Relaxed surfaces of Ni2Ge (P4/nmm)

Miller indices refer to the conventional cell with roughly a = 3.5 Å, c = 5.7 Å. A slab's termination, or an adsorbate's site, needn't be the most stable one. Unless it was free, the lattice is the bulk crystal's, which may come from another functional.

A (001) slab (4 Ge and 8 Ni atoms), relaxed in r2SCAN:
12
Lattice="3.4913 0 0 0 3.4913 0 0 0 24.0861" pbc="T T F"
Ni 1.746 0 7.205
Ge 0 1.746 7.382
Ni 0 0 9.069
Ni 1.746 1.746 9.069
Ge 1.746 0 10.656
Ni 0 1.746 11.128
Ni 1.746 0 12.958
Ge 0 1.746 13.43
Ni 0 0 15.017
Ni 1.746 1.746 15.017
Ge 1.746 0 16.704
Ni 0 1.746 16.881

A (001) slab with H added as an adsorbate (16 Ge, 1 H and 32 Ni atoms), relaxed in r2SCAN with the first 32 atoms held:
49
Lattice="6.9827 0 0 0 6.9827 0 0 0 24.0861" pbc="T T F"
Ni 1.746 0 5.955
Ni 5.237 0 5.955
Ni 1.746 3.491 5.955
Ni 5.237 3.491 5.955
Ge 0 1.746 6.132
Ge 3.491 1.746 6.132
Ge 0 5.237 6.132
Ge 3.491 5.237 6.132
Ni 0 0 7.819
Ni 3.491 0 7.819
Ni 1.746 1.746 7.819
Ni 5.237 1.746 7.819
Ni 0 3.491 7.819
Ni 3.491 3.491 7.819
Ni 1.746 5.237 7.819
Ni 5.237 5.237 7.819
Ge 1.746 0 9.406
Ge 5.237 0 9.406
Ge 1.746 3.491 9.406
Ge 5.237 3.491 9.406
Ni 0 1.746 9.878
Ni 3.491 1.746 9.878
Ni 0 5.237 9.878
Ni 3.491 5.237 9.878
Ni 1.746 0 11.708
Ni 5.237 0 11.708
Ni 1.746 3.491 11.708
Ni 5.237 3.491 11.708
Ge 0 1.746 12.18
Ge 3.491 1.746 12.18
Ge 0 5.237 12.18
Ge 3.491 5.237 12.18
Ni 0.001 0.008 13.768
Ni 3.491 0.001 13.767
Ni 1.737 1.745 13.768
Ni 5.246 1.745 13.768
Ni 0 3.483 13.768
Ni 3.491 3.49 13.765
Ni 1.744 5.237 13.767
Ni 5.239 5.237 13.765
Ge 1.734 0.012 15.47
Ge 5.249 0.012 15.468
Ge 1.734 3.48 15.468
Ge 5.249 3.48 15.467
Ni 3.49 1.747 15.598
Ni 3.495 5.234 15.615
Ni 6.982 5.238 15.598
Ni 0.002 1.743 15.748
H 6.98 1.748 17.229

A (001) slab with CO added as an adsorbate (1 C, 16 Ge, 32 Ni and 1 O atoms), relaxed in r2SCAN with the first 32 atoms held:
50
Lattice="6.9827 0 0 0 6.9827 0 0 0 24.0861" pbc="T T F"
Ni 1.746 0 5.955
Ni 5.237 0 5.955
Ni 1.746 3.491 5.955
Ni 5.237 3.491 5.955
Ge 0 1.746 6.132
Ge 3.491 1.746 6.132
Ge 0 5.237 6.132
Ge 3.491 5.237 6.132
Ni 0 0 7.819
Ni 3.491 0 7.819
Ni 1.746 1.746 7.819
Ni 5.237 1.746 7.819
Ni 0 3.491 7.819
Ni 3.491 3.491 7.819
Ni 1.746 5.237 7.819
Ni 5.237 5.237 7.819
Ge 1.746 0 9.406
Ge 5.237 0 9.406
Ge 1.746 3.491 9.406
Ge 5.237 3.491 9.406
Ni 0 1.746 9.878
Ni 3.491 1.746 9.878
Ni 0 5.237 9.878
Ni 3.491 5.237 9.878
Ni 1.746 0 11.708
Ni 5.237 0 11.708
Ni 1.746 3.491 11.708
Ni 5.237 3.491 11.708
Ge 0 1.746 12.18
Ge 3.491 1.746 12.18
Ge 0 5.237 12.18
Ge 3.491 5.237 12.18
Ni 3.491 0.001 13.75
Ni 3.491 3.49 13.75
Ni 1.744 5.237 13.75
Ni 5.238 5.237 13.75
Ni 0 0.014 13.79
Ni 1.732 1.746 13.79
Ni 5.25 1.746 13.79
Ni 0 3.478 13.79
Ge 1.764 3.51 15.448
Ge 5.218 3.51 15.448
Ge 1.763 6.965 15.449
Ge 5.219 6.965 15.448
Ni 3.491 1.745 15.604
Ni 0 5.237 15.604
Ni 3.491 5.238 15.626
Ni 0 1.748 15.827
C 6.974 1.755 17.591
O 6.969 1.759 18.733

A (001) slab (16 Ge and 32 Ni atoms), relaxed in HSE06+D4 with the first 32 atoms held:
48
Lattice="6.9827 0 0 0 6.9827 0 0 0 24.0861" pbc="T T F"
Ni 1.746 0 5.955
Ni 5.237 0 5.955
Ni 1.746 3.491 5.955
Ni 5.237 3.491 5.955
Ge 0 1.746 6.132
Ge 3.491 1.746 6.132
Ge 0 5.237 6.132
Ge 3.491 5.237 6.132
Ni 0 0 7.819
Ni 3.491 0 7.819
Ni 1.746 1.746 7.819
Ni 5.237 1.746 7.819
Ni 0 3.491 7.819
Ni 3.491 3.491 7.819
Ni 1.746 5.237 7.819
Ni 5.237 5.237 7.819
Ge 1.746 0 9.406
Ge 5.237 0 9.406
Ge 1.746 3.491 9.406
Ge 5.237 3.491 9.406
Ni 0 1.746 9.878
Ni 3.491 1.746 9.878
Ni 0 5.237 9.878
Ni 3.491 5.237 9.878
Ni 1.746 0 11.708
Ni 5.237 0 11.708
Ni 1.746 3.491 11.708
Ni 5.237 3.491 11.708
Ge 0 1.746 12.18
Ge 3.491 1.746 12.18
Ge 0 5.237 12.18
Ge 3.491 5.237 12.18
Ni 0 0 13.744
Ni 3.491 0 13.744
Ni 1.746 1.746 13.744
Ni 5.237 1.746 13.744
Ni 0 3.491 13.744
Ni 3.491 3.491 13.744
Ni 1.746 5.237 13.744
Ni 5.237 5.237 13.744
Ge 1.746 0 15.39
Ge 5.237 0 15.39
Ge 1.746 3.491 15.39
Ge 5.237 3.491 15.39
Ni 0 1.746 15.639
Ni 3.491 1.746 15.639
Ni 0 5.237 15.639
Ni 3.491 5.237 15.639

A (001) slab with H added as an adsorbate (16 Ge, 1 H and 32 Ni atoms), relaxed in HSE06+D4 with the first 32 atoms held:
49
Lattice="6.9827 0 0 0 6.9827 0 0 0 24.0861" pbc="T T F"
Ni 1.746 0 5.955
Ni 5.237 0 5.955
Ni 1.746 3.491 5.955
Ni 5.237 3.491 5.955
Ge 0 1.746 6.132
Ge 3.491 1.746 6.132
Ge 0 5.237 6.132
Ge 3.491 5.237 6.132
Ni 0 0 7.819
Ni 3.491 0 7.819
Ni 1.746 1.746 7.819
Ni 5.237 1.746 7.819
Ni 0 3.491 7.819
Ni 3.491 3.491 7.819
Ni 1.746 5.237 7.819
Ni 5.237 5.237 7.819
Ge 1.746 0 9.406
Ge 5.237 0 9.406
Ge 1.746 3.491 9.406
Ge 5.237 3.491 9.406
Ni 0 1.746 9.878
Ni 3.491 1.746 9.878
Ni 0 5.237 9.878
Ni 3.491 5.237 9.878
Ni 1.746 0 11.708
Ni 5.237 0 11.708
Ni 1.746 3.491 11.708
Ni 5.237 3.491 11.708
Ge 0 1.746 12.18
Ge 3.491 1.746 12.18
Ge 0 5.237 12.18
Ge 3.491 5.237 12.18
Ni 0 0.008 13.74
Ni 1.737 1.745 13.74
Ni 5.245 1.745 13.74
Ni 0 3.483 13.74
Ni 3.492 0.003 13.755
Ni 3.492 3.488 13.755
Ni 1.743 5.237 13.755
Ni 5.24 5.237 13.755
Ge 1.728 0.018 15.398
Ge 5.256 0.02 15.399
Ge 1.726 3.472 15.399
Ge 5.258 3.47 15.4
Ni 3.49 1.746 15.618
Ni 0 5.238 15.618
Ni 3.493 5.236 15.631
Ni 0.001 1.744 15.763
H 6.967 1.762 17.23

A (001) slab with CO added as an adsorbate (1 C, 16 Ge, 32 Ni and 1 O atoms), relaxed in HSE06+D4 with the first 32 atoms held:
50
Lattice="6.9827 0 0 0 6.9827 0 0 0 24.0861" pbc="T T F"
Ni 1.746 0 5.955
Ni 5.237 0 5.955
Ni 1.746 3.491 5.955
Ni 5.237 3.491 5.955
Ge 0 1.746 6.132
Ge 3.491 1.746 6.132
Ge 0 5.237 6.132
Ge 3.491 5.237 6.132
Ni 0 0 7.819
Ni 3.491 0 7.819
Ni 1.746 1.746 7.819
Ni 5.237 1.746 7.819
Ni 0 3.491 7.819
Ni 3.491 3.491 7.819
Ni 1.746 5.237 7.819
Ni 5.237 5.237 7.819
Ge 1.746 0 9.406
Ge 5.237 0 9.406
Ge 1.746 3.491 9.406
Ge 5.237 3.491 9.406
Ni 0 1.746 9.878
Ni 3.491 1.746 9.878
Ni 0 5.237 9.878
Ni 3.491 5.237 9.878
Ni 1.746 0 11.708
Ni 5.237 0 11.708
Ni 1.746 3.491 11.708
Ni 5.237 3.491 11.708
Ge 0 1.746 12.18
Ge 3.491 1.746 12.18
Ge 0 5.237 12.18
Ge 3.491 5.237 12.18
Ni 3.491 0.002 13.727
Ni 3.491 3.489 13.727
Ni 1.744 5.237 13.727
Ni 5.239 5.237 13.727
Ni 0 0.012 13.761
Ni 1.734 1.746 13.761
Ni 5.249 1.746 13.761
Ni 0 3.479 13.761
Ge 1.763 3.508 15.379
Ge 5.22 3.508 15.379
Ge 1.763 6.966 15.379
Ge 5.22 6.966 15.379
Ni 3.491 1.745 15.613
Ni 0 5.237 15.613
Ni 3.492 5.237 15.631
Ni 0 1.745 15.798
C 6.982 1.746 17.56
O 6.98 1.747 18.695
